Relaxed structures from a DFT study of SiMe2Cl2 adsorbed on α-cristobalite SiO2(101) with 4.9 single silanols per nm²

They can include metastable forms and reference structures, such as a clean host or a free molecule. Learned potentials proposed many of the starting structures, and made any amorphous part.

A slab (C2Cl2H22O64Si33), relaxed in r2SCAN+rVV10 with the first 40 atoms held:
123
Lattice="12.8567 0 0 -2.0524 12.6918 0 0 0 29" pbc="T T F"
H 7.08 2.814 5
H 3.353 5.987 5
H -0.375 9.16 5
H 8.755 12.333 5
H 1.73 0.184 5.474
H 10.859 3.357 5.474
H 7.132 6.53 5.474
H 3.405 9.703 5.474
O 5.86 1.102 6.332
O 2.133 4.275 6.332
O 11.262 7.448 6.332
O 7.535 10.621 6.332
Si 6.589 2.542 6.355
Si 2.862 5.715 6.355
Si -0.866 8.888 6.355
Si 8.264 12.061 6.355
Si 2.254 0.294 6.843
O 9.267 0.518 6.773
Si 11.383 3.467 6.843
O 5.539 3.691 6.773
Si 7.656 6.64 6.843
O 1.812 6.864 6.773
Si 3.929 9.813 6.843
O 10.941 10.037 6.773
O 0 2.816 6.898
O 9.129 5.989 6.898
O 5.402 9.162 6.898
O 1.675 12.335 6.898
Si 5.232 0.017 7.345
O 2.383 1.84 7.29
Si 1.505 3.19 7.345
O 11.512 5.013 7.29
Si 10.634 6.363 7.345
O 7.785 8.186 7.29
Si 6.907 9.536 7.345
O 4.058 11.358 7.29
O 7.806 2.577 7.414
O 4.078 5.75 7.414
O 0.351 8.923 7.414
O 9.48 12.096 7.414
Si 9.105 1.722 7.847
Si 5.375 4.893 7.849
Si 1.653 8.066 7.848
O 10.409 2.673 7.866
O 6.682 5.844 7.864
O 2.953 9.023 7.862
Si 10.777 11.236 7.852
O -0.776 12.191 7.864
O 5.246 0.65 8.832
O 1.515 3.8 8.839
O 10.672 6.981 8.836
O 6.953 10.19 8.817
O 8.899 1.16 9.347
O 5.156 4.326 9.343
O 1.486 7.484 9.345
O 10.568 10.645 9.34
O 5.548 8.47 10.2
Si 4.596 0.413 10.289
O 0.078 2.173 10.333
Si 0.889 3.576 10.309
O 9.251 5.299 10.262
Si 10.033 6.718 10.29
Si 6.299 9.903 10.256
O 1.74 11.7 10.267
O -0.108 4.801 10.649
O 9.006 7.918 10.631
O 5.249 11.078 10.605
O 3.605 1.631 10.654
Si 9.399 1.321 10.873
Si 5.696 4.511 10.856
Si 1.998 7.717 10.863
Si 11.08 10.832 10.866
O 7.161 3.852 10.996
O 10.867 0.688 11.074
O 3.467 7.094 11.101
O -0.309 10.193 11.052
O 2.113 9.284 11.223
O -1.649 12.397 11.239
O 9.516 2.869 11.339
O 5.85 6.07 11.255
Si 5.018 7.45 11.348
O 5.775 0.384 11.399
Si 12.409 1.064 11.394
O 2.069 3.595 11.412
Si 8.679 4.256 11.362
O 11.189 6.734 11.422
O 7.459 9.929 11.382
Si 1.214 10.622 11.363
Si 5.036 12.205 11.748
O 8.36 0.515 11.818
Si 3.404 2.762 11.804
O 4.676 3.756 11.85
Si -0.305 5.942 11.784
O 0.955 6.953 11.831
Si 8.772 9.06 11.757
O 10.043 10.055 11.838
O 8.796 4.981 12.813
O 5.233 8.162 12.802
O -0.198 1.567 12.916
O 1.298 11.241 12.857
H 6.136 8.125 13.15
O 8.406 8.358 13.181
H 4.94 10.543 13.236
H 2.163 11.484 13.204
O 4.777 11.493 13.188
O 3.264 2.124 13.282
H 12.07 2.22 13.312
O -0.517 5.277 13.251
H 8.8 7.496 13.357
H 2.466 1.618 13.464
H 9.264 4.504 13.511
H 7.499 2.169 13.574
H 7.975 12.648 13.68
H 0.262 5.178 13.802
C 7.441 1.989 14.649
H 6.718 1.188 14.818
C 7.803 12.631 14.757
Cl 10.421 3.069 14.898
H 7.139 11.793 14.981
H 7.072 2.893 15.135
Si 9.081 1.505 15.34
H 8.755 12.468 15.263
Cl 8.95 1.456 17.389

A slab (C2Cl2H22O64Si33), relaxed in r2SCAN+rVV10 with the first 40 atoms held:
123
Lattice="12.8567 0 0 -2.0524 12.6918 0 0 0 29" pbc="T T F"
H 7.08 2.814 5
H 3.353 5.987 5
H -0.375 9.16 5
H 8.755 12.333 5
H 1.73 0.184 5.474
H 10.859 3.357 5.474
H 7.132 6.53 5.474
H 3.405 9.703 5.474
O 5.86 1.102 6.332
O 2.133 4.275 6.332
O 11.262 7.448 6.332
O 7.535 10.621 6.332
Si 6.589 2.542 6.355
Si 2.862 5.715 6.355
Si -0.866 8.888 6.355
Si 8.264 12.061 6.355
Si 2.254 0.294 6.843
O 9.267 0.518 6.773
Si 11.383 3.467 6.843
O 5.539 3.691 6.773
Si 7.656 6.64 6.843
O 1.812 6.864 6.773
Si 3.929 9.813 6.843
O 10.941 10.037 6.773
O 0 2.816 6.898
O 9.129 5.989 6.898
O 5.402 9.162 6.898
O 1.675 12.335 6.898
Si 5.232 0.017 7.345
O 2.383 1.84 7.29
Si 1.505 3.19 7.345
O 11.512 5.013 7.29
Si 10.634 6.363 7.345
O 7.785 8.186 7.29
Si 6.907 9.536 7.345
O 4.058 11.358 7.29
O 7.806 2.577 7.414
O 4.078 5.75 7.414
O 0.351 8.923 7.414
O 9.48 12.096 7.414
Si 9.102 1.721 7.847
Si 5.376 4.893 7.848
O 10.41 2.669 7.867
O 6.682 5.845 7.864
Si 1.652 8.065 7.853
O 2.954 9.021 7.863
Si 10.778 11.238 7.856
O -0.774 12.191 7.864
O 5.256 0.649 8.829
O 1.542 3.8 8.839
O 10.67 6.98 8.835
O 6.947 10.18 8.821
O 8.861 1.161 9.341
O 5.164 4.323 9.342
O 1.474 7.493 9.353
O 10.573 10.682 9.361
O 5.531 8.451 10.193
O 1.762 11.657 10.236
Si 4.599 0.382 10.275
O 0.13 2.121 10.282
Si 0.916 3.54 10.301
O 9.28 5.267 10.261
Si 10.042 6.699 10.291
Si 6.287 9.881 10.255
O 3.588 1.584 10.637
O -0.105 4.743 10.642
O 8.997 7.883 10.637
O 5.237 11.052 10.613
Si 9.379 1.298 10.863
Si 5.69 4.506 10.861
Si 1.964 7.691 10.886
Si 11.056 10.848 10.9
O 10.853 0.661 10.989
O 7.162 3.866 11.017
O 3.445 7.087 11.11
O -0.321 10.239 11.094
O 9.503 2.839 11.347
O 5.827 6.063 11.271
O 2.067 9.255 11.28
O 5.77 0.371 11.393
Si 12.366 1.089 11.36
O 2.076 3.545 11.426
Si 8.69 4.238 11.367
O 11.206 6.726 11.411
Si 4.994 7.443 11.351
O 7.446 9.895 11.383
Si 1.217 10.624 11.367
O -1.706 12.398 11.351
Si 5.026 12.186 11.748
O 8.356 0.483 11.815
Si 3.417 2.71 11.797
O 4.668 3.732 11.835
Si -0.322 5.875 11.784
O 0.932 6.896 11.836
Si 8.759 9.027 11.758
O 10.028 10.024 11.842
O 12.482 1.86 12.79
O 8.806 4.948 12.829
O 5.219 8.165 12.8
O 1.367 11.319 12.833
H 6.123 8.12 13.143
O -0.578 5.178 13.224
O 8.397 8.323 13.184
H 2.263 11.386 13.184
O 4.72 11.48 13.184
H 2.925 1.156 13.314
O 3.325 2.03 13.26
H -0.301 4.259 13.314
H 8.763 7.445 13.337
H 4.976 10.553 13.268
H 9.467 4.6 13.44
H 12.008 1.475 13.537
H 7.716 2.215 13.63
Cl 10.23 0.1 14.586
H 6.966 1.049 14.722
C 7.587 1.947 14.678
H 7.058 2.762 15.177
Cl 10.408 3.318 15.299
Si 9.198 1.641 15.511
C 9.079 1.247 17.309
H 8.495 0.336 17.455
H 10.068 1.097 17.742
H 8.586 2.063 17.84

A slab (C2Cl2H22O64Si33), relaxed in r2SCAN+rVV10 with the first 40 atoms held:
123
Lattice="12.8567 0 0 -2.0524 12.6918 0 0 0 29" pbc="T T F"
H 7.08 2.814 5
H 3.353 5.987 5
H -0.375 9.16 5
H 8.755 12.333 5
H 1.73 0.184 5.474
H 10.859 3.357 5.474
H 7.132 6.53 5.474
H 3.405 9.703 5.474
O 5.86 1.102 6.332
O 2.133 4.275 6.332
O 11.262 7.448 6.332
O 7.535 10.621 6.332
Si 6.589 2.542 6.355
Si 2.862 5.715 6.355
Si -0.866 8.888 6.355
Si 8.264 12.061 6.355
Si 2.254 0.294 6.843
O 9.267 0.518 6.773
Si 11.383 3.467 6.843
O 5.539 3.691 6.773
Si 7.656 6.64 6.843
O 1.812 6.864 6.773
Si 3.929 9.813 6.843
O 10.941 10.037 6.773
O 0 2.816 6.898
O 9.129 5.989 6.898
O 5.402 9.162 6.898
O 1.675 12.335 6.898
Si 5.232 0.017 7.345
O 2.383 1.84 7.29
Si 1.505 3.19 7.345
O 11.512 5.013 7.29
Si 10.634 6.363 7.345
O 7.785 8.186 7.29
Si 6.907 9.536 7.345
O 4.058 11.358 7.29
O 7.806 2.577 7.414
O 4.078 5.75 7.414
O 0.351 8.923 7.414
O 9.48 12.096 7.414
Si 9.108 1.72 7.85
O 10.408 2.677 7.864
Si 5.377 4.891 7.853
O 6.679 5.847 7.863
Si 1.65 8.065 7.85
O 2.953 9.019 7.864
Si 10.78 11.237 7.85
O -0.776 12.195 7.864
O 5.257 0.663 8.821
O 1.521 3.836 8.823
O 10.659 7.016 8.819
O 6.9 10.168 8.832
O 5.189 4.303 9.346
O 1.444 7.486 9.343
O 10.591 10.649 9.343
O 8.942 1.146 9.354
O 9.173 5.379 10.22
O 1.76 11.696 10.247
Si 4.594 0.422 10.267
O 0.079 2.188 10.262
Si 0.86 3.608 10.271
Si 9.977 6.784 10.256
O 5.48 8.549 10.337
Si 6.263 9.963 10.301
O 3.571 1.628 10.597
O -0.154 4.815 10.613
O 8.971 7.998 10.592
O 5.263 11.188 10.637
Si 9.42 1.396 10.88
Si 5.669 4.525 10.879
Si 1.945 7.693 10.869
Si 11.087 10.864 10.87
O 7.142 3.912 11.124
O 3.404 7.049 11.079
O -0.297 10.257 11.105
O 10.88 0.776 11.175
O 9.542 2.967 11.225
O 5.791 6.092 11.232
O 2.084 9.259 11.235
O -1.656 12.435 11.223
O 5.756 0.454 11.39
Si 12.44 1.125 11.384
O 2.028 3.627 11.392
Si 8.68 4.327 11.355
O 11.132 6.786 11.389
Si 4.933 7.452 11.406
O 7.457 10.005 11.393
Si 1.248 10.632 11.364
Si 3.345 2.754 11.741
Si -0.391 5.949 11.749
O 8.356 0.65 11.848
O 4.623 3.739 11.835
O 0.883 6.938 11.831
Si 8.759 9.114 11.751
O 10.046 10.092 11.836
Si 5.044 12.321 11.775
O 8.898 5.006 12.821
O 1.46 11.294 12.839
O -0.153 1.748 12.867
O 5.027 8.02 12.915
H 0.773 1.764 13.151
O 2.974 2.035 13.157
H 9.791 4.934 13.187
O -0.748 5.262 13.183
O 8.43 8.398 13.172
H 2.322 11.142 13.245
O 4.793 11.595 13.198
H 8.726 7.49 13.298
H 5.89 8.277 13.257
H 3.398 1.193 13.356
H 8.008 11.877 13.362
H -0.17 4.569 13.512
H 9.065 2.244 13.923
H 5.195 11.929 14.011
H 9.621 12.128 14.043
H 10.783 2.53 14.261
C 8.58 11.914 14.291
C 9.83 2.23 14.701
H 8.534 10.934 14.769
Si 9.978 0.533 15.408
H 9.546 2.944 15.475
Cl 6.007 12.647 16.006
Cl 11.122 0.605 17.112

A slab (C2Cl2H22O64Si33), relaxed in r2SCAN+rVV10 with the first 40 atoms held:
123
Lattice="12.8567 0 0 -2.0524 12.6918 0 0 0 29" pbc="T T F"
H 7.08 2.814 5
H 3.353 5.987 5
H -0.375 9.16 5
H 8.755 12.333 5
H 1.73 0.184 5.474
H 10.859 3.357 5.474
H 7.132 6.53 5.474
H 3.405 9.703 5.474
O 5.86 1.102 6.332
O 2.133 4.275 6.332
O 11.262 7.448 6.332
O 7.535 10.621 6.332
Si 6.589 2.542 6.355
Si 2.862 5.715 6.355
Si -0.866 8.888 6.355
Si 8.264 12.061 6.355
Si 2.254 0.294 6.843
O 9.267 0.518 6.773
Si 11.383 3.467 6.843
O 5.539 3.691 6.773
Si 7.656 6.64 6.843
O 1.812 6.864 6.773
Si 3.929 9.813 6.843
O 10.941 10.037 6.773
O 0 2.816 6.898
O 9.129 5.989 6.898
O 5.402 9.162 6.898
O 1.675 12.335 6.898
Si 5.232 0.017 7.345
O 2.383 1.84 7.29
Si 1.505 3.19 7.345
O 11.512 5.013 7.29
Si 10.634 6.363 7.345
O 7.785 8.186 7.29
Si 6.907 9.536 7.345
O 4.058 11.358 7.29
O 7.806 2.577 7.414
O 4.078 5.75 7.414
O 0.351 8.923 7.414
O 9.48 12.096 7.414
Si 9.105 1.721 7.852
O 10.409 2.673 7.865
Si 5.373 4.892 7.851
O 6.681 5.841 7.866
Si 1.653 8.066 7.851
O 2.954 9.022 7.863
Si 10.779 11.237 7.854
O -0.775 12.192 7.864
O 5.27 0.652 8.826
O 1.511 3.822 8.83
O 10.667 6.976 8.836
O 6.943 10.176 8.823
O 5.129 4.326 9.344
O 8.902 1.167 9.356
O 1.475 7.5 9.353
O 10.585 10.661 9.351
O 5.544 8.439 10.207
O 1.743 11.668 10.206
Si 4.596 0.383 10.261
O 0.091 2.155 10.279
Si 0.871 3.577 10.289
O 9.236 5.297 10.267
Si 10.026 6.714 10.291
Si 6.283 9.88 10.258
O 3.583 1.587 10.608
O 8.999 7.92 10.619
O 5.221 11.046 10.605
O -0.143 4.779 10.652
Si 9.374 1.326 10.895
Si 5.651 4.485 10.867
Si 1.963 7.712 10.883
Si 11.065 10.857 10.887
O 7.123 3.844 10.99
O 10.854 0.726 11.109
O 3.437 7.099 11.116
O -0.315 10.248 11.115
O 5.79 6.038 11.297
O 2.083 9.278 11.268
O -1.682 12.419 11.278
O 5.75 0.359 11.396
Si 12.395 1.106 11.388
O 9.462 2.873 11.369
O 2.054 3.585 11.39
Si 8.636 4.264 11.362
O 11.179 6.733 11.419
Si 4.989 7.437 11.362
O 7.44 9.914 11.388
Si 1.226 10.641 11.355
Si 5.016 12.181 11.744
O 8.347 0.474 11.809
Si 3.356 2.705 11.76
O 4.638 3.689 11.845
Si -0.328 5.915 11.802
O 0.916 6.945 11.834
Si 8.762 9.051 11.753
O 10.024 10.059 11.837
O 8.781 5.057 12.777
O 5.216 8.167 12.807
O 1.431 11.356 12.811
O 12.524 1.757 12.873
H 0.56 1.901 13.212
O 3.02 1.976 13.174
H 6.12 8.123 13.15
O 8.415 8.334 13.174
H 4.944 10.509 13.216
H 2.322 11.298 13.178
O 4.725 11.45 13.174
H 3.293 1.056 13.268
O -0.423 5.269 13.279
H 8.789 7.455 13.312
H 11.9 4.479 13.401
H 8.708 4.548 13.592
H 10.182 0.755 13.9
Cl 7.111 2.386 14.226
H 6.939 12.326 14.583
C 9.649 0.476 14.808
H 10.389 0.163 15.548
Si 8.677 1.887 15.479
Cl 9.908 3.565 15.525
H 7.32 0.769 17.174
C 7.994 1.628 17.174
H 7.437 2.503 17.508
H 8.8 1.436 17.884
